Relaxed structures from a DFT study of one Rh atom on free-standing monolayer 1H-WS2 with two neighbouring empty S columns

They can include metastable forms and reference structures, such as a clean host or a free molecule. Learned potentials proposed many of the starting structures, and made any amorphous part.

A slab (RhS50W27, net moment 3 μB), relaxed in r2SCAN+rVV10:
78
Lattice="14.2655 8.2362 0 -14.2655 8.2362 0 0 0 17" pbc="T T F"
S 2.179 1.308 6.757
S -2.339 4.046 6.752
S 0.742 4.021 6.753
S -5.545 4.132 6.763
S 3.937 4.101 6.761
S 7.145 4.145 6.765
S -10.436 6.894 6.773
S -7.174 6.889 6.766
S -3.964 6.871 6.758
S -0.795 6.863 6.757
S 2.372 6.851 6.759
S 5.565 6.881 6.767
S 8.797 6.914 6.776
S 12.101 6.997 6.751
S -8.775 9.624 6.763
S -5.552 9.638 6.764
S -2.365 9.649 6.758
S 0.796 9.635 6.759
S 3.96 9.637 6.765
S 7.168 9.632 6.767
S 10.435 9.637 6.76
S -3.906 12.42 6.769
S 2.326 12.449 6.775
S 5.524 12.384 6.771
S -0.731 12.463 6.763
W -2.202 2.225 8.307
W 0.593 2.206 8.314
W 3.878 2.269 8.314
W -3.947 5.024 8.314
W -0.795 5.001 8.311
W 2.351 5 8.314
W 5.54 5.039 8.318
W -7.144 5.054 8.323
W 8.756 5.074 8.321
W -12.083 7.737 8.324
W -8.785 7.804 8.322
W -5.56 7.796 8.318
W -2.376 7.798 8.314
W 0.791 7.786 8.315
W 3.961 7.79 8.319
W 7.172 7.802 8.325
W 10.432 7.838 8.325
W 13.55 7.969 8.317
W -7.155 10.542 8.319
W 5.556 10.545 8.325
W 8.772 10.543 8.322
W -3.947 10.568 8.318
W -0.775 10.573 8.317
W 2.366 10.566 8.322
W 3.918 13.311 8.335
W -2.286 13.357 8.329
W 0.78 13.42 8.348
S 2.176 1.305 9.877
S -2.337 4.04 9.866
S 0.739 4.024 9.874
S -5.537 4.135 9.877
S 3.934 4.098 9.87
S 7.143 4.143 9.873
S 2.368 6.848 9.872
S -10.436 6.906 9.882
S -7.169 6.892 9.877
S -3.96 6.869 9.872
S -0.796 6.859 9.869
S 5.561 6.878 9.875
S 8.798 6.91 9.872
S -8.776 9.627 9.873
S -5.551 9.637 9.872
S -2.365 9.643 9.874
S 0.791 9.627 9.875
S 3.958 9.631 9.879
S 7.171 9.632 9.882
S 10.445 9.644 9.878
S -3.912 12.414 9.873
S -0.736 12.444 9.893
S 2.32 12.431 9.89
S 5.533 12.38 9.884
S -2.129 15.234 9.92
Rh 0.553 15.287 10.249

A slab (RhS50W27, net moment 3 μB), relaxed in r2SCAN+rVV10:
78
Lattice="14.2655 8.2362 0 -14.2655 8.2362 0 0 0 17" pbc="T T F"
S -2.341 4.036 6.775
S 0.733 3.997 6.773
S -5.543 4.118 6.76
S 3.928 4.07 6.764
S 7.142 4.125 6.766
S -0.799 6.838 6.772
S 2.36 6.825 6.767
S -10.432 6.878 6.754
S -7.166 6.874 6.76
S -3.959 6.857 6.766
S 5.551 6.854 6.765
S 8.784 6.889 6.77
S 12.09 6.99 6.751
S -12.063 9.478 6.758
S -8.766 9.604 6.762
S -5.544 9.624 6.768
S -2.36 9.637 6.768
S 0.787 9.614 6.763
S 3.948 9.613 6.758
S 7.154 9.609 6.758
S 10.408 9.618 6.764
S -3.9 12.406 6.777
S 2.315 12.434 6.753
S 5.526 12.362 6.758
S -0.721 12.464 6.761
W 0.639 2.15 8.324
W -2.272 2.212 8.348
W -7.147 5.037 8.316
W -3.952 5.012 8.323
W -0.798 4.983 8.335
W 2.346 4.973 8.323
W 5.533 5.014 8.32
W 8.752 5.055 8.322
W -12.078 7.656 8.315
W -8.78 7.782 8.316
W -5.559 7.781 8.32
W -2.375 7.785 8.326
W 0.785 7.768 8.324
W 3.952 7.769 8.319
W 7.159 7.779 8.318
W 10.406 7.823 8.329
W -10.382 10.469 8.316
W -7.152 10.524 8.32
W 5.546 10.525 8.315
W 8.75 10.524 8.318
W -3.942 10.555 8.325
W -0.768 10.571 8.323
W 2.358 10.551 8.315
W 3.914 13.293 8.312
W -2.282 13.359 8.325
W 0.806 13.462 8.308
W -0.608 15.994 8.317
S -2.359 4.039 9.891
S 0.743 3.991 9.882
S -5.552 4.117 9.876
S 3.93 4.068 9.874
S 7.14 4.124 9.874
S -0.797 6.847 9.884
S 2.365 6.827 9.877
S -10.431 6.874 9.875
S -7.171 6.871 9.873
S -3.965 6.858 9.88
S 5.551 6.856 9.873
S 8.776 6.887 9.873
S 12.11 7.019 9.92
S -12.069 9.477 9.878
S -8.77 9.603 9.871
S -5.549 9.622 9.876
S -2.358 9.639 9.883
S 0.793 9.619 9.878
S 3.949 9.617 9.873
S 7.149 9.612 9.875
S 10.39 9.622 9.893
S -3.902 12.409 9.873
S 2.311 12.437 9.867
S 5.522 12.363 9.87
S -0.711 12.469 9.878
Rh -0.77 1.083 10.249
